Relaxed crystal structures

LuHg3 (Cmcm), relaxed in r2SCAN:
{"group": "Cmcm", "cell": {"a": 6.477, "b": 11.382, "c": 4.898}, "sites": [["Lu", "4c", 0, 0.1726, 0.25], ["Hg", "4c", 0, 0.6638, 0.25], ["Hg", "8g", 0.2442, 0.9176, 0.25]]}

TiCuHg2 (F-43m), relaxed in r2SCAN:
{"group": "F-43m", "cell": {"a": 6.537}, "sites": [["Hg", "4a", 0, 0, 0], ["Hg", "4c", 0.25, 0.25, 0.25], ["Ti", "4b", 0.5, 0.5, 0.5], ["Cu", "4d", 0.75, 0.75, 0.75]]}

Hg3Tl (Pm-3m), relaxed in PBEsol:
{"group": "Pm-3m", "cell": {"a": 4.651}, "sites": [["Tl", "1a", 0, 0, 0], ["Hg", "3c", 0, 0.5, 0.5]]}

LiHg2Sn (P4/mmm), relaxed in r2SCAN:
{"group": "P4/mmm", "cell": {"a": 4.509, "c": 4.328}, "sites": [["Sn", "1a", 0, 0, 0], ["Li", "1c", 0.5, 0.5, 0], ["Hg", "2e", 0, 0.5, 0.5]]}

MgZrHg6 (Fm-3m), relaxed in PBEsol:
{"group": "Fm-3m", "cell": {"a": 8.767}, "sites": [["Zr", "4a", 0, 0, 0], ["Mg", "4b", 0.5, 0.5, 0.5], ["Hg", "24d", 0, 0.25, 0.25]]}

ZrHg7 (Fm-3m), relaxed in r2SCAN:
{"group": "Fm-3m", "cell": {"a": 9.057}, "sites": [["Zr", "4a", 0, 0, 0], ["Hg", "4b", 0.5, 0.5, 0.5], ["Hg", "24d", 0, 0.25, 0.25]]}

ZrHg6Zn (Fm-3m), relaxed in r2SCAN:
{"group": "Fm-3m", "cell": {"a": 8.869}, "sites": [["Zr", "4a", 0, 0, 0], ["Zn", "4b", 0.5, 0.5, 0.5], ["Hg", "24d", 0, 0.25, 0.25]]}

Mg4Hg3Pb (Im-3m), relaxed in r2SCAN:
{"group": "Im-3m", "cell": {"a": 7.046}, "sites": [["Pb", "2a", 0, 0, 0], ["Hg", "6b", 0, 0.5, 0.5], ["Mg", "8c", 0.25, 0.25, 0.25]]}

Mg3Hg4Sn (P4/mmm), relaxed in r2SCAN:
{"group": "P4/mmm", "cell": {"a": 3.338, "c": 15.704}, "sites": [["Sn", "1a", 0, 0, 0], ["Hg", "2h", 0.5, 0.5, 0.1493], ["Mg", "2g", 0, 0, 0.2669], ["Hg", "2h", 0.5, 0.5, 0.3839], ["Mg", "1b", 0, 0, 0.5]]}

Mg3Hg4Pb (P4/mmm), relaxed in PBEsol:
{"group": "P4/mmm", "cell": {"a": 3.46, "c": 14.593}, "sites": [["Pb", "1a", 0, 0, 0], ["Hg", "2h", 0.5, 0.5, 0.153], ["Mg", "2g", 0, 0, 0.2668], ["Hg", "2h", 0.5, 0.5, 0.3842], ["Mg", "1b", 0, 0, 0.5]]}

Mg3Hg4Pb (Im-3m), relaxed in r2SCAN:
{"group": "Im-3m", "cell": {"a": 7.149}, "sites": [["Pb", "2a", 0, 0, 0], ["Mg", "6b", 0, 0.5, 0.5], ["Hg", "8c", 0.25, 0.25, 0.25]]}

Mg3Hg3CdPb (R-3m), relaxed in PBEsol:
{"group": "R-3m", "cell": {"a": 9.97, "c": 6.138}, "sites": [["Pb", "3a", 0, 0, 0], ["Cd", "3b", 0, 0, 0.5], ["Hg", "9e", 0.5, 0, 0], ["Mg", "9d", 0.5, 0, 0.5]]}

CaZrHg6 (Fm-3m), relaxed in r2SCAN:
{"group": "Fm-3m", "cell": {"a": 8.994}, "sites": [["Zr", "4a", 0, 0, 0], ["Ca", "4b", 0.5, 0.5, 0.5], ["Hg", "24d", 0, 0.25, 0.25]]}

CaZrHg6 (Fm-3m), relaxed in PBEsol:
{"group": "Fm-3m", "cell": {"a": 8.882}, "sites": [["Zr", "4a", 0, 0, 0], ["Ca", "4b", 0.5, 0.5, 0.5], ["Hg", "24d", 0, 0.25, 0.25]]}
